Relaxed structures from a DFT study of one Sr atom on free-standing monolayer 1H-TaS2 with one Ta vacancy

They can include metastable forms and reference structures, such as a clean host or a free molecule. Learned potentials proposed many of the starting structures, and made any amorphous part.

A slab (S32SrTa15), relaxed in rev-vdW-DF2:
48
Lattice="13.3021 0 0 -6.6511 11.52 0 0 0 17" pbc="T T F"
S -4.766 10.422 6.191
S -3.166 7.529 6.389
S -1.498 10.535 6.421
S 3.311 1.987 6.467
S 8.35 4.755 6.541
S 6.527 7.686 6.455
S 6.7 1.934 6.63
S -1.647 4.792 6.602
S 5.002 4.812 6.577
S 1.624 4.854 6.563
S 0.058 7.669 6.576
S 3.307 7.686 6.627
S 4.899 10.567 6.63
S 10.006 1.88 6.698
S 1.7 10.605 6.675
S -0.036 1.78 7.231
Ta 8.411 8.408 7.745
Ta -3.141 11.517 7.839
Ta 4.976 2.88 8.133
Ta 3.338 5.738 8.145
Ta 6.727 5.718 8.082
Ta 9.956 5.756 8.143
Ta -1.649 8.651 8.057
Ta 4.92 8.725 8.143
S -5.539 10.765 8.079
Ta 6.624 0.002 8.169
Ta 8.316 2.958 8.21
Ta 1.831 3.081 8.172
Ta -0.028 5.798 8.182
Ta 1.622 8.645 8.196
Ta 11.44 3.062 8.279
Ta 3.359 11.45 8.276
S 0.015 1.847 9.358
S 3.291 1.783 9.635
S 6.719 7.73 9.558
S -3.405 7.812 9.605
S -1.797 10.543 9.626
S 6.633 1.933 9.717
S 5.033 4.823 9.675
S -0.053 7.723 9.726
S 3.335 7.667 9.707
S 9.96 1.911 9.83
S -1.692 4.926 9.816
S 1.66 4.858 9.78
S 8.3 4.854 9.754
S 1.606 10.58 9.768
S 4.906 10.46 9.951
Sr -5.714 10.062 10.809

A slab (S32SrTa15), relaxed in rev-vdW-DF2:
48
Lattice="13.3021 0 0 -6.6511 11.52 0 0 0 17" pbc="T T F"
S 0.001 2.216 6.192
S -1.708 5.044 6.396
S 1.724 4.982 6.429
S 9.926 1.844 6.456
S 3.386 1.901 6.475
S 6.677 1.958 6.583
S 5.03 4.861 6.644
S 8.299 4.881 6.55
S -3.316 7.73 6.612
S 0.032 7.763 6.586
S -1.621 10.532 6.572
S 4.951 10.506 6.631
S 1.667 10.576 6.631
S 3.384 7.72 6.688
S 6.636 7.755 6.71
S -5.121 10.626 7.242
Ta 11.487 3.103 7.748
Ta 1.76 3.064 7.839
S -0.098 1.362 8.076
Ta 4.996 2.884 8.146
Ta 8.327 2.998 8.092
Ta 0.016 5.801 8.066
Ta 3.368 11.454 8.149
Ta 3.595 0.068 8.182
Ta 6.652 0.051 8.153
Ta 3.322 5.761 8.177
Ta 6.721 5.755 8.22
Ta 9.971 5.766 8.15
Ta -1.636 8.636 8.192
Ta 1.653 8.644 8.205
Ta 8.384 8.408 8.289
Ta 4.949 8.748 8.284
S -5.035 10.64 9.369
S 3.193 1.987 9.641
S 10.065 1.986 9.567
S -1.581 4.696 9.614
S 1.582 4.714 9.63
S 6.704 1.979 9.69
S 4.995 4.805 9.725
S 0.023 7.638 9.734
S 1.668 10.614 9.719
S 8.363 4.789 9.761
S -3.222 7.624 9.824
S 3.317 7.653 9.774
S 6.639 7.702 9.837
S -1.596 10.563 9.789
S 4.874 10.578 9.957
Sr -0.774 1.594 10.808

A slab (S32SrTa15), relaxed in rev-vdW-DF2:
48
Lattice="13.3021 0 0 -6.6511 11.52 0 0 0 17" pbc="T T F"
S 4.775 10.44 5.843
S 6.622 1.911 6.11
S 9.993 1.943 6.114
S -1.676 4.811 6.109
S 4.967 4.786 6.105
S 8.318 4.811 6.071
S 3.313 7.631 6.068
S -3.328 7.672 6.11
S 6.675 7.698 6.117
S 1.613 10.575 6.068
S 1.678 4.74 6.154
S -0.005 7.676 6.159
S -1.712 10.601 6.157
S -0.033 1.853 6.269
S 3.248 1.875 6.314
S -5.061 10.564 6.267
Ta 8.279 2.919 7.645
Ta 6.653 5.723 7.648
Ta 1.733 8.68 7.632
Ta 4.971 8.76 7.589
Ta 3.438 11.441 7.58
Ta -1.585 2.905 7.673
Ta 5.026 2.916 7.707
Ta 0.009 5.694 7.689
Ta 3.32 5.777 7.665
Ta 9.97 5.762 7.652
Ta -4.933 8.69 7.681
Ta -1.712 8.674 7.688
Ta 0.009 11.502 7.661
Ta 1.523 2.903 7.8
Ta -3.39 11.387 7.798
S 5.073 10.612 9.126
S 6.682 1.908 9.241
S 9.987 1.895 9.155
S 8.319 4.808 9.23
S -1.7 4.856 9.235
S -3.299 7.625 9.24
S 0.034 7.698 9.174
S 3.377 7.711 9.191
S 6.631 7.713 9.166
S 1.719 10.593 9.185
S 3.334 1.927 9.316
S 4.992 4.836 9.251
S 1.704 4.888 9.285
S -1.57 10.553 9.279
S -0.089 2.277 9.545
S -4.728 10.313 9.55
Sr 1.519 0.884 11.157

A slab (S32SrTa15), relaxed in rev-vdW-DF2:
48
Lattice="13.3021 0 0 -6.6511 11.52 0 0 0 17" pbc="T T F"
S -1.688 4.795 6.746
S 1.686 4.798 6.744
S -3.343 7.664 6.74
S 3.339 7.662 6.746
S -1.658 10.583 6.741
S 1.653 10.584 6.746
S 6.643 1.939 6.754
S 5.004 4.793 6.75
S 8.295 4.796 6.753
S 0.001 7.68 6.78
S 0.002 1.926 6.942
S 3.269 1.887 6.878
S 10.019 1.896 6.884
S 6.65 7.745 6.879
S -4.986 10.557 6.929
S 4.982 10.558 6.944
Ta 6.648 0.004 8.291
Ta 4.996 2.9 8.336
Ta 8.278 2.9 8.337
Ta 0.005 5.714 8.302
Ta 6.639 5.742 8.337
Ta 3.338 5.753 8.299
Ta 9.972 5.761 8.29
Ta -1.703 8.662 8.299
Ta 1.703 8.66 8.302
Ta -1.581 2.967 8.402
Ta 1.597 2.977 8.402
Ta -4.868 8.666 8.398
Ta 4.872 8.652 8.404
Ta -3.29 11.401 8.396
Ta 3.288 11.409 8.403
Sr -6.647 11.518 9.304
S 0 7.68 9.812
S 3.269 1.886 9.917
S 6.643 1.9 9.892
S 10.012 1.9 9.914
S 4.974 4.809 9.903
S 8.329 4.815 9.893
S -1.697 4.921 9.888
S 1.693 4.916 9.897
S -3.241 7.596 9.891
S 3.24 7.596 9.897
S 6.652 7.744 9.918
S -1.549 10.528 9.889
S 1.541 10.53 9.891
S -0.011 2.513 10.256
S -4.471 10.26 10.26
S 4.47 10.273 10.256

A slab (S32SrTa15), relaxed in rev-vdW-DF2:
48
Lattice="13.3021 0 0 -6.6511 11.52 0 0 0 17" pbc="T T F"
S -1.681 4.886 5.915
S 1.669 4.893 5.925
S 3.368 1.872 5.967
S 6.645 1.932 6.029
S 9.93 1.873 5.967
S 4.995 4.829 6.002
S 8.294 4.845 6.021
S -1.655 10.581 6.044
S 1.639 10.582 6.038
S 0.001 1.938 6.074
S -3.357 7.688 6.102
S -0.005 7.728 6.067
S 3.341 7.687 6.102
S -4.966 10.562 6.123
S 4.945 10.552 6.109
S 6.647 7.775 6.207
Ta 1.818 2.985 7.422
Ta 11.488 2.989 7.42
Ta -0.013 5.751 7.537
Ta 6.646 0.002 7.595
Ta 4.992 2.927 7.578
Ta 8.294 2.921 7.573
Ta 3.333 5.717 7.587
Ta 6.621 5.712 7.603
Ta 9.979 5.721 7.587
Ta -1.695 8.686 7.632
Ta 1.677 8.691 7.631
Ta -3.321 11.441 7.619
Ta 3.324 11.436 7.606
Ta -4.896 8.782 7.696
Ta 4.883 8.759 7.696
S 0.002 1.441 8.123
S 3.27 1.935 9.107
S 6.649 1.948 9.144
S 10.025 1.931 9.092
S -1.622 4.747 9.113
S 1.61 4.757 9.104
S -0.004 7.65 9.133
S 4.974 4.795 9.185
S 8.314 4.81 9.164
S -3.282 7.607 9.185
S 3.267 7.608 9.184
S 6.645 7.674 9.186
S -1.612 10.592 9.191
S 1.606 10.596 9.188
S 4.687 10.488 9.447
S -4.691 10.484 9.463
Sr 6.64 9.639 11.085

A slab (S32SrTa15), relaxed in rev-vdW-DF2:
48
Lattice="13.3021 0 0 -6.6511 11.52 0 0 0 17" pbc="T T F"
Sr 0.007 0.968 6.198
S -4.809 10.486 7.012
S 4.812 10.493 7.023
S 4.955 4.8 7.216
S 8.334 4.807 7.224
S -3.291 7.617 7.238
S 3.288 7.62 7.239
S 6.649 7.731 7.219
S -1.65 10.61 7.219
S 1.65 10.614 7.224
S 3.124 1.933 7.344
S 10.172 1.932 7.35
S 6.653 1.965 7.253
S -0.002 7.635 7.296
S -1.581 4.71 7.372
S 1.578 4.714 7.374
Ta 6.634 5.754 8.749
Ta -4.929 8.771 8.735
Ta 4.926 8.76 8.734
Ta 6.647 -0.001 8.795
Ta 4.947 2.91 8.803
Ta 8.351 2.91 8.807
Ta 3.319 5.723 8.827
Ta 9.984 5.721 8.825
Ta -1.69 8.696 8.782
Ta 1.68 8.696 8.781
Ta -3.352 11.432 8.814
Ta 3.361 11.434 8.822
Ta -0.001 5.765 8.935
S -0.003 1.212 8.981
Ta 1.75 3.014 9.151
Ta 11.549 3.018 9.152
S 6.649 7.743 10.25
S 6.65 1.955 10.331
S -3.344 7.687 10.31
S 3.338 7.688 10.311
S 5.015 4.827 10.363
S 8.276 4.836 10.354
S -0.003 7.767 10.364
S -4.921 10.493 10.382
S 4.91 10.489 10.39
S -1.65 10.594 10.365
S 1.643 10.597 10.364
S 3.373 1.861 10.481
S 9.927 1.86 10.485
S -1.712 4.957 10.567
S 1.705 4.957 10.565
S 0 2.183 10.802

A slab (S32SrTa15), relaxed in rev-vdW-DF2:
48
Lattice="13.3021 0 0 -6.6511 11.52 0 0 0 17" pbc="T T F"
Sr 6.646 9.639 5.916
S -4.686 10.484 7.539
S 4.691 10.488 7.552
S 4.981 4.796 7.816
S 8.319 4.811 7.837
S -3.276 7.608 7.815
S 3.274 7.609 7.816
S 6.652 7.676 7.817
S -1.606 10.593 7.81
S 1.611 10.597 7.812
S 3.277 1.935 7.893
S 6.655 1.949 7.856
S 10.03 1.933 7.906
S -1.615 4.748 7.887
S 1.617 4.759 7.894
S 0.001 7.652 7.866
S 0.008 1.44 8.874
Ta -4.889 8.783 9.308
Ta 4.89 8.761 9.306
Ta 6.652 0.003 9.406
Ta 4.997 2.928 9.422
Ta 8.3 2.921 9.428
Ta 3.339 5.717 9.413
Ta 6.628 5.713 9.4
Ta 9.984 5.721 9.412
Ta -1.689 8.688 9.368
Ta 1.683 8.692 9.368
Ta -3.316 11.442 9.381
Ta 3.33 11.437 9.391
Ta -0.006 5.752 9.46
Ta 1.823 2.986 9.576
Ta 11.494 2.989 9.579
S 6.654 7.775 10.797
S 0.007 1.939 10.924
S -3.349 7.688 10.899
S 0.001 7.729 10.932
S 3.346 7.688 10.898
S -4.959 10.564 10.88
S 4.953 10.554 10.89
S 3.372 1.875 11.032
S 6.651 1.933 10.972
S 9.936 1.874 11.032
S 5.001 4.83 11
S 8.3 4.846 10.98
S -1.65 10.582 10.957
S 1.646 10.583 10.961
S -1.674 4.886 11.084
S 1.673 4.893 11.073

A slab (S32SrTa15), relaxed in rev-vdW-DF2:
48
Lattice="13.3021 0 0 -6.6511 11.52 0 0 0 17" pbc="T T F"
S -4.768 10.442 6.207
S -3.244 7.577 6.447
S -1.494 10.511 6.421
S 3.303 1.998 6.482
S 6.584 7.687 6.542
S 6.708 1.94 6.607
S -0.045 2.018 6.575
S 1.681 4.773 6.627
S 0.057 7.617 6.626
S 3.341 7.634 6.629
S 4.902 10.528 6.635
S 10.027 1.888 6.739
S -1.685 4.772 6.695
S 5.024 4.794 6.658
S 8.319 4.775 6.659
S 1.673 10.556 6.669
Ta 3.522 0.021 7.842
Ta -4.914 8.557 7.865
S -5.554 11.084 8.013
Ta 6.623 0.027 8.149
Ta -1.664 8.627 8.062
Ta 1.587 2.846 8.158
Ta 5.013 2.818 8.164
Ta 8.306 2.871 8.239
Ta 0.027 5.702 8.214
Ta 3.311 5.741 8.191
Ta -3.352 5.804 8.189
Ta 6.677 5.803 8.203
Ta 1.703 8.621 8.203
Ta 4.885 8.711 8.192
Ta -1.526 2.841 8.262
Ta 3.378 11.392 8.251
S 3.28 1.773 9.635
S -3.369 7.817 9.638
S -1.764 10.539 9.613
S 5.018 4.768 9.732
S -0.05 7.685 9.698
S 6.758 7.891 9.668
S 1.564 10.544 9.742
S 6.641 1.899 9.768
S 10.011 1.885 9.774
S 1.692 4.736 9.757
S -1.704 4.826 9.763
S 8.321 4.822 9.772
S 3.33 7.608 9.77
S 0.036 1.973 9.921
S 4.718 10.395 10.024
Sr -5.946 10.782 10.793

A slab (S32SrTa15), relaxed in rev-vdW-DF2:
48
Lattice="13.3021 0 0 -6.6511 11.52 0 0 0 17" pbc="T T F"
Sr -0.275 0.978 6.204
S 4.714 10.416 6.982
S -4.912 10.561 7.069
S 4.957 4.803 7.23
S 8.332 4.805 7.228
S -3.318 7.632 7.236
S 6.638 7.731 7.225
S -1.693 10.621 7.234
S 1.605 10.603 7.228
S 10.202 1.914 7.337
S 6.644 1.965 7.264
S -0.023 7.635 7.304
S 3.26 7.604 7.256
S 3.169 1.953 7.372
S -1.571 4.701 7.366
S 1.59 4.722 7.39
Ta 4.903 8.74 8.747
Ta -4.952 8.787 8.735
Ta 6.626 0 8.804
Ta 4.955 2.932 8.832
Ta 8.356 2.896 8.802
Ta 9.994 5.72 8.814
Ta 6.628 5.757 8.76
Ta -1.709 8.702 8.785
Ta 1.665 8.689 8.794
Ta 3.341 11.402 8.808
Ta -3.378 11.462 8.841
Ta 3.33 5.724 8.853
Ta -0.009 5.764 8.94
S 0.133 1.193 8.979
Ta -1.718 2.996 9.142
Ta 1.781 3.032 9.167
S 6.665 1.955 10.343
S 8.288 4.828 10.345
S -3.36 7.681 10.306
S 3.323 7.693 10.331
S 6.647 7.747 10.258
S 5.028 4.84 10.395
S -0.026 7.764 10.371
S -4.923 10.483 10.419
S 4.913 10.5 10.364
S -1.668 10.592 10.377
S 1.627 10.6 10.368
S 3.385 1.866 10.517
S 9.94 1.857 10.461
S -1.715 4.935 10.558
S 1.698 4.972 10.582
S 0 2.177 10.796

A slab (S32SrTa15), relaxed in rev-vdW-DF2:
48
Lattice="13.3021 0 0 -6.6511 11.52 0 0 0 17" pbc="T T F"
S 0.001 1.916 6.087
S 3.294 1.858 6.135
S 6.642 1.884 6.064
S 9.989 1.868 6.123
S -1.698 4.764 6.052
S 1.692 4.758 6.05
S 4.994 4.762 6.061
S 8.304 4.766 6.064
S -3.355 7.634 6.068
S -0.001 7.644 6.1
S 3.351 7.627 6.061
S -4.983 10.52 6.136
S -1.667 10.549 6.067
S 4.979 10.519 6.129
S 1.65 10.551 6.06
S 6.651 7.688 6.151
Ta -1.55 2.843 7.615
Ta 1.567 2.859 7.636
Ta 4.995 2.861 7.638
Ta 8.283 2.858 7.631
Ta 0.004 5.652 7.606
Ta 3.328 5.72 7.612
Ta 6.639 5.707 7.643
Ta 9.977 5.727 7.611
Ta -1.719 8.632 7.621
Ta 1.724 8.632 7.615
Ta 3.374 11.382 7.634
Ta -0.005 11.477 7.614
Ta -4.927 8.69 7.665
Ta 4.923 8.678 7.662
Ta -3.375 11.382 7.654
S 0.005 7.634 9.119
S 3.283 1.864 9.181
S 6.648 1.87 9.199
S 10.007 1.867 9.159
S -1.688 4.795 9.17
S 1.689 4.799 9.182
S 4.975 4.768 9.208
S 8.324 4.766 9.199
S -3.298 7.59 9.193
S 3.295 7.59 9.192
S 6.648 7.682 9.196
S -1.61 10.521 9.191
S 1.611 10.523 9.181
S -0.005 2.207 9.409
S 4.678 10.348 9.448
S -4.678 10.341 9.466
Sr 6.646 11.481 10.95

A slab (S32SrTa15), relaxed in rev-vdW-DF2:
48
Lattice="13.3021 0 0 -6.6511 11.52 0 0 0 17" pbc="T T F"
S -0.013 2.471 6.744
S -4.47 10.223 6.74
S 4.471 10.238 6.744
S 3.27 1.847 7.082
S 6.643 1.86 7.104
S 10.006 1.865 7.086
S 4.974 4.769 7.092
S 8.328 4.779 7.104
S -1.699 4.882 7.11
S 1.692 4.876 7.1
S -3.242 7.559 7.107
S 3.241 7.558 7.096
S 6.654 7.705 7.078
S -1.55 10.487 7.11
S 1.539 10.489 7.109
S 0 7.64 7.186
Sr 6.657 11.477 7.701
Ta -1.581 2.927 8.596
Ta 1.598 2.938 8.596
Ta -4.869 8.626 8.601
Ta 4.875 8.602 8.592
Ta -3.291 11.362 8.603
Ta 3.292 11.369 8.593
Ta 4.997 2.864 8.659
Ta 8.275 2.865 8.659
Ta 0.005 5.673 8.696
Ta 3.34 5.714 8.696
Ta 6.637 5.703 8.659
Ta 9.971 5.724 8.707
Ta -1.705 8.621 8.7
Ta 1.706 8.616 8.694
Ta -0.005 11.486 8.707
S 3.271 1.849 10.12
S 0.001 1.891 10.057
S 10.015 1.858 10.112
S 6.651 7.705 10.119
S -4.983 10.517 10.071
S 4.981 10.514 10.05
S 6.642 1.899 10.243
S 5.002 4.754 10.246
S 8.293 4.76 10.243
S 0.001 7.641 10.217
S 1.654 10.543 10.25
S -1.689 4.757 10.251
S 1.687 4.761 10.253
S -3.343 7.626 10.26
S 3.338 7.623 10.253
S -1.658 10.542 10.258

A slab (S32SrTa15), relaxed in rev-vdW-DF2:
48
Lattice="13.3021 0 0 -6.6511 11.52 0 0 0 17" pbc="T T F"
Sr -0.011 0.027 6.053
S -0.01 2.291 7.567
S -4.693 10.411 7.553
S 4.679 10.414 7.564
S 3.281 1.925 7.818
S 6.643 1.932 7.803
S 9.998 1.929 7.836
S 4.97 4.832 7.794
S 8.318 4.833 7.803
S -1.695 4.867 7.825
S 1.684 4.871 7.814
S -3.306 7.659 7.815
S 3.293 7.657 7.813
S 6.643 7.747 7.817
S -1.617 10.585 7.815
S 1.606 10.586 7.824
S -0.002 7.702 7.886
Ta 6.64 0.02 9.39
Ta -1.556 2.909 9.369
Ta 1.561 2.924 9.353
Ta 4.991 2.925 9.363
Ta 8.276 2.923 9.368
Ta -0.001 5.715 9.392
Ta -3.33 5.791 9.391
Ta 3.322 5.783 9.39
Ta 6.632 5.767 9.363
Ta -1.725 8.696 9.388
Ta 1.719 8.694 9.391
Ta 4.918 8.737 9.35
Ta -4.933 8.753 9.351
Ta -3.378 11.447 9.352
Ta 3.372 11.445 9.368
S 3.285 1.923 10.863
S 6.638 1.949 10.938
S 9.988 1.933 10.871
S -0.005 1.962 10.886
S -1.701 4.819 10.945
S 1.685 4.815 10.947
S 4.986 4.823 10.942
S 8.3 4.828 10.938
S -3.357 7.691 10.941
S -0.006 7.705 10.904
S 3.342 7.686 10.946
S 6.645 7.746 10.862
S -4.98 10.576 10.882
S -1.67 10.613 10.94
S 1.646 10.615 10.944
S 4.97 10.575 10.882

A slab (S32SrTa15), relaxed in rev-vdW-DF2:
48
Lattice="13.3021 0 0 -6.6511 11.52 0 0 0 17" pbc="T T F"
Sr 11.696 0.949 5.919
S 0.107 2.228 7.547
S 4.795 10.346 7.548
S 6.672 1.92 7.825
S 9.992 1.933 7.815
S 1.74 4.84 7.813
S 8.343 4.815 7.825
S -1.681 4.89 7.814
S 3.349 7.626 7.813
S 1.595 10.563 7.814
S 3.333 1.878 7.903
S 5.035 4.795 7.857
S -0.005 7.705 7.867
S 6.71 7.728 7.903
S -3.322 7.753 7.891
S -1.705 10.554 7.891
S -5.385 10.81 8.876
Ta -1.481 2.913 9.306
Ta 3.407 11.378 9.306
Ta 6.639 0.031 9.413
Ta 1.617 2.931 9.389
Ta 5.055 2.879 9.425
Ta 8.294 2.913 9.399
Ta 0.051 5.727 9.369
Ta 6.704 5.736 9.426
Ta -3.34 5.787 9.413
Ta 3.348 5.769 9.409
Ta 1.736 8.645 9.369
Ta 4.94 8.687 9.39
Ta -1.65 8.655 9.463
Ta 3.516 0.083 9.579
Ta 8.356 8.466 9.579
S 10.078 1.883 10.798
S 0.033 1.96 10.883
S -1.647 4.785 10.9
S 0.064 7.665 10.933
S 4.989 10.544 10.884
S -4.952 10.561 10.926
S 1.702 10.587 10.9
S 6.713 1.921 10.991
S 3.328 1.99 11.032
S 1.708 4.812 10.961
S 5.022 4.802 10.974
S 8.363 4.779 10.991
S 3.356 7.667 10.961
S 6.611 7.675 11.032
S -3.233 7.632 11.081
S -1.556 10.537 11.081
